Relaxed surfaces of Y12RhSe8Bi3 (C2/m)

Miller indices refer to the conventional cell with roughly a = 7.2 Å, b = 12.5 Å, c = 14.4 Å, beta = 109.5°. A slab's termination, or an adsorbate's site, needn't be the most stable one. Unless it was free, the lattice is the bulk crystal's, which may come from another functional.

A (132) slab (9 Bi, 3 Rh, 24 Se and 36 Y atoms), relaxed in RPBE:
72
Lattice="12.7033 0 0 -4.2379 16.9351 0 0 0 21.7262" pbc="T T F"
Bi -1.076 7.371 7.375
Bi 3.18 7.381 7.383
Bi 7.418 7.378 7.379
Se 7.341 3.013 7.762
Se 11.707 3.013 7.757
Se -1.057 11.767 7.815
Se 3.177 15.858 7.79
Se 7.404 15.857 7.794
Se 3.173 3.062 7.858
Y 1.051 9.643 7.9
Y 5.297 9.656 7.905
Y 9.527 9.668 7.893
Se 3.154 11.819 7.876
Se 7.429 11.826 7.869
Y 9.526 5.103 8.003
Y 1.047 5.153 8.003
Y 5.299 5.151 8.005
Rh -1.062 15.892 8.008
Y 1.147 0.88 8.066
Y 5.19 0.868 8.06
Y 0.948 13.945 8.114
Y -3.05 13.957 8.109
Y 5.288 13.849 8.219
Y 9.527 1 8.301
Y 7.525 3.061 10.823
Y 11.532 3.065 10.822
Se 0.999 5.16 10.793
Se 5.346 5.163 10.797
Se 9.528 5.229 10.76
Y -1.081 7.219 10.77
Y 3.159 7.19 10.775
Y 7.44 7.218 10.774
Y -1.059 15.925 10.76
Se 1.047 1.058 10.867
Se 5.304 1.059 10.859
Rh 9.527 1.059 10.863
Bi 1.057 9.526 10.863
Bi 5.283 9.495 10.865
Bi 9.533 9.557 10.861
Se -3.233 13.889 10.929
Se 1.114 13.892 10.933
Y 3.285 15.987 10.904
Y 7.291 15.992 10.903
Y 3.172 3.128 10.966
Y 3.194 11.834 10.957
Y 7.376 11.834 10.952
Y -1.046 11.862 10.951
Se 5.288 13.824 10.966
Y 9.528 1.117 13.425
Y 9.528 5.204 13.507
Y 1.165 5.107 13.613
Y 5.163 5.095 13.617
Y 1.161 1.249 13.667
Y 5.204 1.238 13.66
Rh 3.175 3.16 13.718
Y -3.186 13.901 13.721
Y 1.067 13.899 13.723
Y 5.29 13.95 13.723
Y 1.062 9.409 13.827
Y 5.29 9.384 13.833
Y 9.52 9.397 13.821
Se 7.413 3.195 13.932
Se 11.639 3.195 13.936
Se -1.04 7.234 13.85
Se 7.388 7.227 13.857
Se 3.17 7.286 13.911
Se -1.06 15.99 13.868
Se 3.109 16.039 13.969
Se 7.475 16.039 13.964
Bi -1.067 11.671 14.343
Bi 7.398 11.674 14.347
Bi 3.189 11.681 14.351

A (132) slab with N added as an adsorbate (9 Bi, 1 N, 3 Rh, 24 Se and 36 Y atoms), relaxed in RPBE with the first 48 atoms held:
73
Lattice="12.7033 0 0 -4.2379 16.9351 0 0 0 21.7262" pbc="T T F"
Bi -1.076 7.371 6.125
Bi 3.18 7.381 6.133
Bi 7.418 7.378 6.129
Se 7.341 3.013 6.512
Se 11.707 3.013 6.507
Se 3.177 15.858 6.54
Se 7.404 15.857 6.544
Se 3.173 3.062 6.608
Y 1.051 9.643 6.65
Y 9.527 9.668 6.643
Se -1.057 11.767 6.565
Se 3.154 11.819 6.626
Se 7.429 11.826 6.619
Y 5.297 9.656 6.655
Y 1.147 0.88 6.816
Y 5.19 0.868 6.81
Y 9.526 5.103 6.753
Y 1.047 5.153 6.753
Y 5.299 5.151 6.755
Rh -1.062 15.892 6.758
Y 0.948 13.945 6.864
Y -3.05 13.957 6.859
Y 5.288 13.849 6.969
Y 9.527 1 7.051
Se 0.999 5.16 9.543
Se 5.346 5.163 9.547
Se 9.528 5.229 9.51
Y -1.081 7.219 9.52
Y 3.159 7.19 9.525
Y 7.44 7.218 9.524
Y -1.059 15.925 9.51
Se 1.047 1.058 9.617
Se 5.304 1.059 9.609
Rh 9.527 1.059 9.613
Y 7.525 3.061 9.573
Y 11.532 3.065 9.572
Bi 1.057 9.526 9.613
Bi 5.283 9.495 9.615
Bi 9.533 9.557 9.611
Y 3.172 3.128 9.716
Y 3.194 11.834 9.707
Y 7.376 11.834 9.702
Y -1.046 11.862 9.701
Se 5.288 13.824 9.716
Se -3.233 13.889 9.679
Se 1.114 13.892 9.683
Y 3.285 15.987 9.654
Y 7.291 15.992 9.653
Y 9.605 1.073 12.162
Y 9.624 5.281 12.244
Y 1.112 5.112 12.335
Y 1.1 1.242 12.387
Y 5.369 1.321 12.545
Rh 2.942 3.163 12.459
Y 5.339 5.005 12.522
Y -3.154 13.891 12.472
Y 1.079 13.91 12.476
Y 5.285 13.912 12.477
Se 7.687 3.21 12.572
Se 3.211 7.237 12.645
Se -1.028 7.295 12.622
Se 7.452 7.264 12.636
Y 1.086 9.397 12.575
Y 5.304 9.386 12.587
Y 9.536 9.438 12.576
Se -1.032 16.034 12.61
Se 11.603 3.199 12.692
Se 7.462 15.981 12.715
Se 3.177 16.006 12.762
Bi -1.031 11.681 13.092
Bi 3.19 11.665 13.102
Bi 7.41 11.679 13.097
N 4.669 3.166 13.384

A (10-2) slab (9 Bi, 3 Rh, 24 Se and 36 Y atoms), relaxed in RPBE:
72
Lattice="12.7011 0 0 0 16.9345 0 0 0 21.7279" pbc="T T F"
Bi 2.097 4.2 7.377
Bi 6.351 4.197 7.385
Bi 10.605 4.2 7.377
Se 6.351 8.583 7.827
Se 2.113 12.68 7.799
Se 10.588 12.68 7.799
Se 2.182 16.772 7.762
Se 10.519 16.772 7.762
Y 0 6.5 7.899
Y 4.229 6.466 7.901
Y 8.472 6.466 7.901
Se 2.137 8.645 7.87
Se 10.564 8.645 7.87
Se 6.351 16.819 7.855
Y 0 1.924 8.002
Y 4.224 1.975 8.008
Y 8.477 1.975 8.008
Rh 6.351 12.714 8.009
Y 4.354 10.773 8.108
Y 8.347 10.773 8.108
Y 4.334 14.63 8.064
Y 8.367 14.63 8.064
Y 0 10.67 8.224
Y 0 14.759 8.305
Se 4.183 1.983 10.799
Se 8.518 1.983 10.799
Se 0 2.058 10.759
Y 2.108 4.039 10.772
Y 6.351 4.014 10.774
Y 10.593 4.039 10.772
Y 6.351 12.749 10.766
Y 2.002 16.822 10.822
Y 10.699 16.822 10.822
Bi 0 6.35 10.864
Bi 4.248 6.35 10.864
Bi 8.453 6.35 10.864
Se 4.183 10.716 10.929
Se 8.518 10.716 10.929
Y 2.002 12.812 10.906
Y 10.699 12.812 10.906
Rh 0 14.817 10.864
Se 4.222 14.817 10.864
Se 8.48 14.817 10.864
Y 2.108 8.66 10.956
Y 6.351 8.686 10.954
Y 10.593 8.66 10.956
Se 0 10.642 10.969
Y 6.351 16.885 10.962
Y 0 14.875 13.423
Y 0 2.029 13.504
Y 4.354 1.926 13.62
Y 8.347 1.926 13.62
Y 4.224 10.724 13.72
Y 8.477 10.724 13.72
Y 0 10.776 13.726
Y 4.334 15.004 13.664
Y 8.367 15.004 13.664
Rh 6.351 16.92 13.719
Y 0 6.2 13.829
Y 4.229 6.233 13.827
Y 8.472 6.233 13.827
Se 2.113 0.019 13.929
Se 10.588 0.019 13.929
Se 2.137 4.054 13.858
Se 6.351 4.116 13.901
Se 10.564 4.054 13.858
Se 6.351 12.815 13.873
Se 2.182 12.862 13.966
Se 10.519 12.862 13.966
Bi 6.351 8.503 14.343
Bi 2.097 8.499 14.351
Bi 10.605 8.499 14.351

A (10-2) slab with N added as an adsorbate (9 Bi, 1 N, 3 Rh, 24 Se and 36 Y atoms), relaxed in RPBE with the first 48 atoms held:
73
Lattice="12.7011 0 0 0 16.9345 0 0 0 21.7279" pbc="T T F"
Bi 2.097 4.2 6.127
Bi 6.351 4.197 6.135
Bi 10.605 4.2 6.127
Se 2.113 12.68 6.549
Se 10.588 12.68 6.549
Se 2.182 16.772 6.512
Se 10.519 16.772 6.512
Y 0 6.5 6.649
Se 2.137 8.645 6.62
Se 6.351 8.583 6.577
Se 10.564 8.645 6.62
Se 6.351 16.819 6.605
Y 4.229 6.466 6.651
Y 8.472 6.466 6.651
Y 0 1.924 6.752
Y 4.224 1.975 6.758
Y 8.477 1.975 6.758
Rh 6.351 12.714 6.759
Y 4.334 14.63 6.814
Y 8.367 14.63 6.814
Y 4.354 10.773 6.858
Y 8.347 10.773 6.858
Y 0 10.67 6.974
Y 0 14.759 7.055
Se 4.183 1.983 9.549
Se 8.518 1.983 9.549
Se 0 2.058 9.509
Y 2.108 4.039 9.522
Y 6.351 4.014 9.524
Y 10.593 4.039 9.522
Y 6.351 12.749 9.516
Bi 0 6.35 9.614
Bi 4.248 6.35 9.614
Bi 8.453 6.35 9.614
Rh 0 14.817 9.614
Se 4.222 14.817 9.614
Se 8.48 14.817 9.614
Y 2.002 16.822 9.572
Y 10.699 16.822 9.572
Y 2.108 8.66 9.706
Y 6.351 8.686 9.704
Y 10.593 8.66 9.706
Se 0 10.642 9.719
Se 4.183 10.716 9.679
Se 8.518 10.716 9.679
Y 2.002 12.812 9.656
Y 10.699 12.812 9.656
Y 6.351 16.885 9.712
Y 12.6 2.108 12.244
Y 12.622 14.827 12.164
Y 8.402 1.934 12.34
Y 8.428 15 12.387
Y 4.184 1.83 12.519
Y 4.22 10.741 12.473
Y 8.437 10.723 12.471
Y 12.693 10.721 12.481
Y 4.15 15.078 12.546
Rh 6.578 16.917 12.453
Se 1.833 0.036 12.576
Se 2.071 4.086 12.634
Se 6.312 4.065 12.646
Se 10.544 4.119 12.624
Y 4.217 6.212 12.579
Y 8.433 6.228 12.577
Y 12.686 6.255 12.584
Se 6.319 12.863 12.615
Se 10.623 0.025 12.692
Se 10.526 12.805 12.719
Se 2.108 12.823 12.758
Bi 2.116 8.496 13.104
Bi 6.321 8.502 13.096
Bi 10.556 8.499 13.1
N 4.854 16.924 13.381
